Relaxed point defects in HgZn3Te4 (Pmc21)

Each is one defect in a periodic cell, named by the atoms that it adds and removes. Nearby atoms may have rearranged, and its site needn't be the most stable one. Unless it was free, the lattice is the bulk crystal's, which may come from another functional.

Zn in place of one Te atom (Hg8Te31Zn25, charge -3, atomic moments summing to 0.6 μB), relaxed in r2SCAN+rVV10:
64
Lattice="-8.7028 0 7.1907 8.7028 0 7.1907 0 15.1635 0" pbc="T T T"
Hg 1.379 14.734 1.611
Te -2.07 2.813 2.599
Te 0 6.421 2.605
Te 2.273 9.95 2.584
Te -2.258 9.99 2.597
Te 1.849 2.711 2.675
Zn 0.007 12.853 2.949
Hg -0.996 0.105 3.447
Zn 2.178 5.132 3.512
Zn -2.197 5.223 3.52
Zn -0.002 8.914 3.5
Zn 2.318 12.506 3.454
Zn -2.3 12.589 3.479
Hg -4.314 1.521 3.613
Hg 4.131 1.462 3.592
Te 2.178 12.502 6.141
Te 0.008 1.458 6.157
Te -6.532 5.116 6.209
Te -2.172 5.116 6.194
Te 2.185 5.128 6.199
Te 6.527 5.125 6.186
Te -4.33 8.824 6.209
Te -0.002 8.843 6.205
Te 4.362 8.843 6.215
Te -2.183 12.489 6.157
Te -6.776 12.512 6.278
Te -4.388 1.395 6.432
Te 4.36 1.362 6.417
Te 6.896 12.616 6.434
Zn -2.128 2.592 7.138
Zn 2.151 2.61 7.134
Zn -4.347 6.335 7.106
Zn 0.003 6.343 7.102
Zn 4.355 6.348 7.111
Zn -6.507 10.061 7.101
Zn 2.174 10.079 7.123
Zn 6.529 10.129 7.107
Zn -6.61 2.645 7.237
Zn 6.542 2.647 7.172
Zn -2.167 10.079 7.167
Hg 4.481 13.704 7.182
Hg -4.466 13.752 7.212
Hg -0.008 14.031 7.188
Te -2.214 2.682 9.767
Te 2.067 2.706 9.769
Te -4.326 6.313 9.785
Te 4.288 6.337 9.79
Te -0.011 6.394 9.788
Te 2.172 10.085 9.801
Te -2.171 10.11 9.851
Te 0.006 13.758 9.97
Te 4.232 13.881 10.018
Te -4.178 13.814 10.065
Zn -2.155 5.118 10.71
Zn 2.127 5.127 10.735
Zn -4.294 8.773 10.735
Zn 4.312 8.798 10.718
Zn 0 8.877 10.73
Hg -0.076 1.267 10.942
Zn 2.168 12.535 10.874
Zn -2.095 12.541 11.018
Te -0.004 8.81 13.4
Te -0.038 1.269 13.668
Zn -0.005 6.337 14.31

Te in place of one Zn atom (Hg16Te65Zn47, charge +2), relaxed in r2SCAN+rVV10:
128
Lattice="-8.7028 0 -14.3814 -8.7028 0 14.3814 -8.7028 15.1635 0" pbc="T T T"
Te -10.921 2.764 -11.759
Te -13.059 6.371 -11.73
Te -15.227 10.03 -11.745
Te -17.41 13.718 -11.51
Zn -10.89 5.202 -10.777
Zn -13.049 8.841 -10.8
Hg -8.892 1.213 -10.706
Zn -15.229 12.453 -10.746
Te -19.591 12.422 -8.163
Te -15.233 5.127 -8.131
Te -10.881 5.13 -8.139
Te -17.409 8.805 -8.144
Te -13.058 8.807 -8.143
Te -15.233 12.42 -8.142
Te -13.066 1.403 -7.937
Te -8.712 1.39 -7.94
Zn -10.891 2.672 -7.204
Zn -6.537 2.675 -7.209
Zn -13.057 6.339 -7.233
Zn -8.715 6.339 -7.212
Zn -15.234 9.975 -7.193
Zn -10.884 9.982 -7.199
Hg -17.417 13.845 -7.151
Hg -13.049 13.846 -7.149
Te -10.847 2.752 -4.576
Te -6.526 2.751 -4.589
Te -17.427 6.387 -4.565
Te -13.034 6.389 -4.564
Te -19.586 10.038 -4.551
Te -10.871 10.037 -4.551
Te -15.227 2.757 -4.523
Te -8.698 6.371 -4.547
Te -15.229 10.046 -4.544
Te -21.76 13.74 -4.379
Te -17.401 13.77 -4.362
Te -13.056 13.775 -4.361
Hg -13.023 1.275 -3.691
Zn -15.229 5.247 -3.684
Hg -8.678 1.292 -3.572
Hg -4.37 1.296 -3.57
Zn -10.873 5.193 -3.618
Zn -6.524 5.187 -3.603
Zn -8.699 8.837 -3.611
Zn -17.406 8.856 -3.63
Zn -13.051 8.858 -3.629
Zn -19.57 12.496 -3.63
Zn -15.224 12.505 -3.605
Zn -10.885 12.495 -3.635
Te -19.593 5.14 -0.957
Te -10.87 5.14 -0.961
Te -6.529 5.138 -0.951
Te -15.236 5.446 -1.017
Te -21.747 8.795 -0.952
Te -17.41 8.837 -0.961
Te -13.056 8.837 -0.96
Te -19.503 12.404 -1.005
Te -15.23 12.435 -0.982
Te -10.954 12.403 -1.007
Te -8.709 8.797 -0.947
Te -12.787 1.153 -0.831
Te -8.668 1.396 -0.776
Te -4.379 1.396 -0.774
Te -15.226 2.587 -0.047
Zn -10.789 2.71 0.004
Zn -6.525 2.695 0.008
Zn -2.259 2.712 0.014
Zn -8.693 6.336 -0.005
Zn -4.366 6.339 -0.007
Zn -17.506 6.412 0.019
Zn -12.963 6.409 0.011
Zn -6.521 9.949 -0.011
Zn -19.587 9.984 -0.004
Zn -15.235 10.003 0.002
Zn -10.875 9.981 -0.003
Hg -21.718 13.581 0.129
Hg -8.733 13.575 0.123
Hg -17.375 13.878 0.07
Hg -13.083 13.877 0.066
Te -6.534 2.746 2.624
Te -10.852 2.761 2.615
Te -19.588 10.044 2.64
Te -10.877 10.028 2.642
Te -15.235 10.052 2.645
Te -17.429 6.399 2.658
Te -13.033 6.392 2.654
Te -8.698 6.367 2.653
Te -15.252 2.704 2.83
Te -17.41 13.776 2.847
Te -13.054 13.774 2.845
Te -21.767 13.737 2.874
Zn -10.866 5.194 3.605
Zn -6.524 5.182 3.599
Zn -15.228 5.296 3.58
Zn -8.698 8.839 3.58
Zn -17.412 8.877 3.59
Zn -13.061 8.87 3.588
Zn -19.565 12.487 3.602
Zn -15.23 12.508 3.595
Zn -10.909 12.467 3.605
Hg -12.905 1.245 3.672
Hg -8.681 1.297 3.654
Hg -4.386 1.294 3.652
Te -15.238 5.134 6.223
Te -10.885 5.128 6.243
Te -17.411 8.804 6.244
Te -13.059 8.802 6.242
Te -19.58 12.423 6.218
Te -15.237 12.42 6.212
Te -13.064 1.391 6.443
Te -8.709 1.406 6.446
Zn -8.707 6.338 7.148
Zn -10.887 2.672 7.182
Zn -6.536 2.673 7.201
Zn -13.056 6.336 7.164
Zn -15.234 9.981 7.181
Zn -10.883 9.98 7.181
Hg -17.405 13.867 7.201
Hg -13.066 13.864 7.2
Te -10.907 2.752 9.809
Te -13.059 6.37 9.83
Te -15.228 10.022 9.831
Te -17.405 13.744 10.003
Hg -8.726 1.278 10.691
Zn -15.231 12.476 10.739
Zn -10.883 5.196 10.765
Zn -13.049 8.837 10.766
Te -15.224 12.38 13.368
Te -8.96 1.16 13.555
